Relaxed crystal structures

RbTe6 (C2/c), relaxed in r2SCAN+rVV10:
{"group": "C2/c", "cell": {"a": 11.412, "b": 7.427, "c": 12.515, "beta": 109.11}, "sites": [["Rb", "4e", 0, 0.1354, 0.25], ["Te", "8f", 0.0793, 0.1997, 0.5624], ["Te", "8f", 0.1857, 0.4539, 0.0965], ["Te", "8f", 0.2119, 0.4798, 0.8534]]}

RbTaTe3 (P63/mmc), relaxed in r2SCAN+rVV10:
{"group": "P6_3/mmc", "cell": {"a": 7.917, "c": 6.289}, "sites": [["Rb", "2d", "1/3", "2/3", 0.75], ["Ta", "2a", 0, 0, 0], ["Te", "6h", 0.168, 0.336, 0.25]]}

Rb3WTe4 (Cmcm), relaxed in r2SCAN+rVV10:
{"group": "Cmcm", "cell": {"a": 11.079, "b": 8.847, "c": 13.766}, "sites": [["Rb", "4c", 0, 0.3961, 0.25], ["Rb", "8e", 0.233, 0, 0], ["W", "4c", 0, 0.8903, 0.25], ["Te", "8g", 0.1859, 0.0626, 0.25], ["Te", "8f", 0, 0.7318, 0.0911]]}

Rb3TaTe4 (Cmcm), no spin, relaxed in r2SCAN+rVV10:
{"group": "Cmcm", "cell": {"a": 11.174, "b": 8.917, "c": 13.775}, "sites": [["Rb", "4c", 0, 0.3974, 0.25], ["Rb", "8e", 0.2346, 0, 0], ["Ta", "4c", 0, 0.8894, 0.25], ["Te", "8g", 0.186, 0.0647, 0.25], ["Te", "8f", 0, 0.7314, 0.0878]]}

Rb3SiTe4 (Cmcm), relaxed in r2SCAN+rVV10:
{"group": "Cmcm", "cell": {"a": 10.864, "b": 8.836, "c": 14.118}, "sites": [["Rb", "4c", 0, 0.3693, 0.25], ["Rb", "8e", 0.2187, 0, 0], ["Si", "4c", 0, 0.8569, 0.25], ["Te", "8g", 0.1857, 0.0243, 0.25], ["Te", "8f", 0, 0.7048, 0.098]]}

Rb9Te10 (P2/m), relaxed in r2SCAN+rVV10:
{"group": "P2/m", "cell": {"a": 10.888, "b": 4.927, "c": 14.563, "beta": 105.16}, "sites": [["Rb", "1d", 0.5, 0, 0], ["Rb", "2m", 0.0993, 0, 0.3699], ["Rb", "2m", 0.2304, 0, 0.1392], ["Rb", "2m", 0.7775, 0, 0.2315], ["Rb", "2m", 0.6033, 0, 0.4219], ["Te", "2n", 0.9967, 0.5, 0.1719], ["Te", "2n", 0.7591, 0.5, 0.0454], ["Te", "2n", 0.3467, 0.5, 0.3438], ["Te", "2n", 0.513, 0.5, 0.2229], ["Te", "2n", 0.8756, 0.5, 0.4399]]}

Cs7Rb2Te10 (P2/m), relaxed in r2SCAN+rVV10:
{"group": "P2/m", "cell": {"a": 11.458, "b": 4.925, "c": 15.448, "beta": 106.36}, "sites": [["Cs", "1d", 0.5, 0, 0], ["Rb", "2m", 0.0917, 0, 0.3694], ["Cs", "2m", 0.2142, 0, 0.1292], ["Cs", "2m", 0.7648, 0, 0.2412], ["Cs", "2m", 0.604, 0, 0.428], ["Te", "2n", 0.9879, 0.5, 0.179], ["Te", "2n", 0.761, 0.5, 0.057], ["Te", "2n", 0.3358, 0.5, 0.3418], ["Te", "2n", 0.4913, 0.5, 0.2306], ["Te", "2n", 0.8787, 0.5, 0.4488]]}

Rb2TiTaTe6 (P-3m1), relaxed in r2SCAN:
{"group": "P-3m1", "cell": {"a": 8.01, "c": 6.294}, "sites": [["Rb", "2d", "1/3", "2/3", 0.7543], ["Ta", "1a", 0, 0, 0], ["Ti", "1b", 0, 0, 0.5], ["Te", "6i", 0.1645, 0.329, 0.2528]]}

Rb2TiTaTe6 (P2/c), relaxed in PBEsol:
{"group": "P2/c", "cell": {"a": 6.235, "b": 7.736, "c": 13.408, "beta": 89.77}, "sites": [["Rb", "4g", 0.2448, 0.7475, 0.4236], ["Ta", "2e", 0, 0.2124, 0.25], ["Ti", "2f", 0.5, 0.2877, 0.25], ["Te", "4g", 0.2533, 0.2482, 0.4178], ["Te", "4g", 0.2837, 0.9961, 0.1679], ["Te", "4g", 0.2225, 0.5073, 0.1702]]}

Rb2TiTaTe6 (P2/c), relaxed in r2SCAN+rVV10:
{"group": "P2/c", "cell": {"a": 6.282, "b": 7.851, "c": 13.577, "beta": 89.95}, "sites": [["Rb", "4g", 0.246, 0.7475, 0.4197], ["Ta", "2e", 0, 0.2201, 0.25], ["Ti", "2f", 0.5, 0.2763, 0.25], ["Te", "4g", 0.2529, 0.2486, 0.417], ["Te", "4g", 0.2731, 0.9978, 0.1669], ["Te", "4g", 0.2317, 0.5018, 0.1688]]}
